Relaxed structures: Sc3RuGa2Al3

Films of Sc3RuGa2Al3 with (10-10) faces were cut to different thicknesses. Each has the bulk's composition, and bare surfaces. Indices refer to the conventional cell of the ordered crystal (P-62m). The in-plane lattice was held at the bulk's, and all atoms relaxed.

The (10-10) surface of Sc3RuGa2Al3 (P-62m), 5.7 Å film, relaxed in r2SCAN:
9
Lattice="6.6322 0 0 0 4.1512 0 0 0 17.7996" pbc="T T F"
Sc 4.619 0 6.667
Ga 0 2.076 6.94
Al 2.513 2.076 7.572
Sc 0.582 0 8.9
Ru 3.454 0 8.9
Al 4.913 2.076 8.9
Al 2.513 2.076 10.228
Ga 0 2.076 10.859
Sc 4.619 0 11.133

The (10-10) surface of Sc3RuGa2Al3 (P-62m), 5.7 Å film, relaxed in PBEsol:
9
Lattice="6.6015 0 0 0 4.1185 0 0 0 17.7996" pbc="T T F"
Sc 4.584 0 6.667
Ga 6.596 2.059 6.906
Al 2.501 2.059 7.571
Sc 0.578 0 8.9
Ru 3.447 0 8.9
Al 4.921 2.059 8.9
Al 2.501 2.059 10.229
Ga 6.596 2.059 10.893
Sc 4.584 0 11.133

The (10-10) surface of Sc3RuGa2Al3 (P-62m), 11.4 Å film, relaxed in r2SCAN:
18
Lattice="6.6322 0 0 0 4.1512 0 0 0 23.5165" pbc="T T F"
Sc 4.636 0 6.64
Ga 6.556 2.076 6.796
Al 2.433 2.076 7.62
Sc 0.547 0 8.818
Ru 3.374 0 8.821
Al 4.921 2.076 8.881
Al 2.589 2.076 10.258
Ga 0.051 2.076 10.794
Sc 4.739 0 11.278
Sc 1.423 0 12.239
Ga 3.367 2.076 12.723
Al 5.905 2.076 13.259
Al 1.605 2.076 14.635
Ru 0.058 0 14.696
Sc 3.863 0 14.699
Al 5.749 2.076 15.897
Ga 3.239 2.076 16.721
Sc 1.32 0 16.876

The (10-10) surface of Sc3RuGa2Al3 (P-62m), 11.4 Å film, relaxed in PBEsol:
18
Lattice="6.6015 0 0 0 4.1185 0 0 0 23.5165" pbc="T T F"
Sc 4.595 0 6.673
Ga 6.525 2.059 6.812
Al 2.418 2.059 7.622
Sc 0.546 0 8.835
Ru 3.365 0 8.848
Al 4.909 2.059 8.901
Al 2.574 2.059 10.266
Ga 0.054 2.059 10.799
Sc 4.72 0 11.286
Sc 1.419 0 12.23
Ga 3.355 2.059 12.717
Al 5.875 2.059 13.25
Al 1.609 2.059 14.615
Ru 0.065 0 14.668
Sc 3.847 0 14.682
Al 5.719 2.059 15.894
Ga 3.224 2.059 16.705
Sc 1.295 0 16.843

The (10-10) surface of Sc3RuGa2Al3 (P-62m), 17.2 Å film, relaxed in r2SCAN:
27
Lattice="6.6322 0 0 0 4.1512 0 0 0 29.2335" pbc="T T F"
Sc 4.623 0 6.636
Ga 6.543 2.076 6.798
Al 2.419 2.076 7.609
Sc 0.535 0 8.806
Ru 3.36 0 8.813
Al 4.903 2.076 8.876
Al 2.572 2.076 10.247
Ga 0.04 2.076 10.78
Sc 4.747 0 11.288
Sc 1.398 0 12.23
Ga 3.349 2.076 12.698
Al 5.879 2.076 13.266
Ru 0.022 0 14.617
Sc 3.868 0 14.617
Al 1.589 2.076 14.617
Al 5.879 2.076 15.967
Ga 3.349 2.076 16.536
Sc 1.398 0 17.003
Sc 4.747 0 17.945
Ga 0.04 2.076 18.454
Al 2.572 2.076 18.987
Sc 0.535 0 20.428
Ru 3.36 0 20.421
Al 4.903 2.076 20.358
Al 2.419 2.076 21.624
Ga 6.543 2.076 22.435
Sc 4.623 0 22.597

The (10-10) surface of Sc3RuGa2Al3 (P-62m), 17.2 Å film, relaxed in PBEsol:
27
Lattice="6.6015 0 0 0 4.1185 0 0 0 29.2335" pbc="T T F"
Sc 4.583 0 6.678
Ga 6.512 2.059 6.824
Al 2.407 2.059 7.621
Sc 0.534 0 8.833
Ru 3.352 0 8.85
Al 4.893 2.059 8.907
Al 2.556 2.059 10.266
Ga 0.042 2.059 10.798
Sc 4.726 0 11.306
Sc 1.393 0 12.239
Ga 3.332 2.059 12.707
Al 5.849 2.059 13.264
Ru 0.021 0 14.617
Sc 3.854 0 14.617
Al 1.586 2.059 14.617
Al 5.849 2.059 15.969
Ga 3.332 2.059 16.527
Sc 1.393 0 16.995
Sc 4.726 0 17.928
Ga 0.042 2.059 18.436
Al 2.556 2.059 18.968
Al 4.893 2.059 20.327
Sc 0.534 0 20.4
Ru 3.352 0 20.383
Al 2.407 2.059 21.612
Ga 6.512 2.059 22.41
Sc 4.583 0 22.555

The (10-10) surface of Sc3RuGa2Al3 (P-62m), 22.9 Å film, relaxed in r2SCAN:
36
Lattice="6.6322 0 0 0 4.1512 0 0 0 34.9504" pbc="T T F"
Sc 4.617 0 6.62
Ga 6.537 2.076 6.782
Al 2.413 2.076 7.592
Sc 0.526 0 8.787
Ru 3.354 0 8.8
Al 4.897 2.076 8.859
Al 2.565 2.076 10.23
Ga 0.031 2.076 10.761
Sc 4.745 0 11.278
Sc 1.391 0 12.212
Ga 3.34 2.076 12.684
Al 5.874 2.076 13.248
Ru 0.016 0 14.596
Sc 3.867 0 14.6
Al 1.579 2.076 14.604
Al 5.873 2.076 15.953
Ga 3.339 2.076 16.519
Sc 1.41 0 17.01
Sc 4.726 0 17.94
Ga 0.023 2.076 18.431
Al 2.556 2.076 18.997
Sc 0.551 0 20.35
Al 4.895 2.076 20.347
Ru 3.332 0 20.355
Al 2.558 2.076 21.703
Ga 0.024 2.076 22.266
Sc 4.707 0 22.739
Sc 1.429 0 23.672
Ga 3.348 2.076 24.189
Al 5.882 2.076 24.72
Al 1.581 2.076 26.092
Ru 0.038 0 26.151
Sc 3.842 0 26.163
Al 5.729 2.076 27.358
Ga 3.221 2.076 28.168
Sc 1.3 0 28.331

The (10-10) surface of Sc3RuGa2Al3 (P-62m), 22.9 Å film, relaxed in PBEsol:
36
Lattice="6.6015 0 0 0 4.1185 0 0 0 34.9504" pbc="T T F"
Sc 4.575 0 6.676
Ga 6.507 2.059 6.821
Al 2.401 2.059 7.619
Sc 0.525 0 8.829
Ru 3.345 0 8.852
Al 4.886 2.059 8.904
Al 2.55 2.059 10.264
Ga 0.034 2.059 10.794
Sc 4.724 0 11.309
Sc 1.385 0 12.235
Ga 3.323 2.059 12.707
Al 5.844 2.059 13.261
Ru 0.015 0 14.611
Sc 3.851 0 14.613
Al 1.578 2.059 14.617
Al 5.843 2.059 15.967
Ga 3.324 2.059 16.523
Sc 1.404 0 17.012
Sc 4.704 0 17.938
Ga 0.023 2.059 18.428
Al 2.542 2.059 18.983
Sc 0.551 0 20.337
Ru 3.316 0 20.34
Al 4.879 2.059 20.333
Al 2.543 2.059 21.69
Ga 0.022 2.059 22.244
Sc 4.686 0 22.715
Sc 1.423 0 23.641
Ga 3.334 2.059 24.157
Al 5.85 2.059 24.686
Al 1.585 2.059 26.046
Ru 0.044 0 26.099
Sc 3.825 0 26.122
Al 5.702 2.059 27.331
Ga 3.206 2.059 28.129
Sc 1.274 0 28.274
